Relaxed crystal structures

Al2WN4 (Cmmm), relaxed in r2SCAN:
{"group": "Cmmm", "cell": {"a": 5.585, "b": 8.718, "c": 3.042}, "sites": [["Al", "4i", 0, 0.156, 0], ["W", "2c", 0.5, 0, 0.5], ["N", "4g", 0.2441, 0, 0], ["N", "4j", 0, 0.2756, 0.5]]}

Al2WN4 (Pc), relaxed in r2SCAN:
{"group": "Pn", "cell": {"a": 6.412, "b": 5.536, "c": 5.127, "beta": 90.42}, "sites": [["W", "2a", 0, 0.8364, 0], ["Al", "2a", 0.4961, 0.8264, -0.0017], ["Al", "2a", 0.2525, 0.3293, -0.0006], ["N", "2a", 0.9688, 0.8593, 0.3562], ["N", "2a", 0.5344, 0.8587, 0.3632], ["N", "2a", 0.2523, 0.2857, 0.3623], ["N", "2a", 0.7477, 0.344, 0.4335]]}

Al2WN4 (P63/mmc), relaxed in r2SCAN:
{"group": "P6_3/mmc", "cell": {"a": 3.007, "c": 18.034}, "sites": [["W", "2d", "2/3", "1/3", 0.25], ["Al", "4f", "1/3", "2/3", 0.0828], ["N", "4f", "1/3", "2/3", 0.1822], ["N", "4e", 0, 0, 0.043]]}

Al2WN4 (P4122), relaxed in r2SCAN:
{"group": "P4_122", "cell": {"a": 5.899, "c": 8.263}, "sites": [["Al", "4a", 0, 0.2456, 0], ["W", "4b", 0.5, 0.2195, 0], ["Al", "4c", 0.2524, 0.2524, 0.375], ["N", "8d", 0.9863, 0.7511, 0.2566], ["N", "8d", 0.5125, 0.2507, 0.2412]]}

Al2WN4 (Cc), relaxed in r2SCAN:
{"group": "Cc", "cell": {"a": 8.4, "b": 14.177, "c": 6.117, "beta": 90.29}, "sites": [["W", "4a", 0.298, 0.1966, 0.656], ["Al", "4a", 0.525, 0.0398, 0.6515], ["Al", "4a", 0.6769, 0.2487, 0.6536], ["Al", "4a", 0.2122, 0.9656, 0.4379], ["Al", "4a", 0.9564, 0.1287, 0.4478], ["W", "4a", 0.8273, 0.9123, 0.4447], ["N", "4a", 0.6342, 0.9753, 0.4259], ["N", "4a", 0.2198, 0.8325, 0.4335], ["N", "4a", 0.1504, 0.1908, 0.4253], ["N", "4a", 0.3071, 0.0256, 0.6679], ["N", "4a", 0.842, 0.1598, 0.6963], ["N", "4a", 0.8375, 0.832, 0.6992], ["N", "4a", 0.5101, 0.1686, 0.5949], ["N", "4a", -0.0101, -0.0013, 0.4394]]}

Al2WN4 (P21/c), relaxed in r2SCAN:
{"group": "P2_1/a", "cell": {"a": 8.418, "b": 5.419, "c": 8.406, "beta": 107.06}, "sites": [["W", "4e", 0.343, 0.0816, 0.2574], ["Al", "4e", 0.2327, 0.5857, 0.3817], ["Al", "4e", 0.4693, 0.5921, 0.1381], ["N", "4e", 0.5201, 0.9087, 0.2224], ["N", "4e", 0.1573, 1.0311, 0.0811], ["N", "4e", 0.2874, 0.922, 0.4305], ["N", "4e", 0.3806, 0.4206, 0.2879]]}
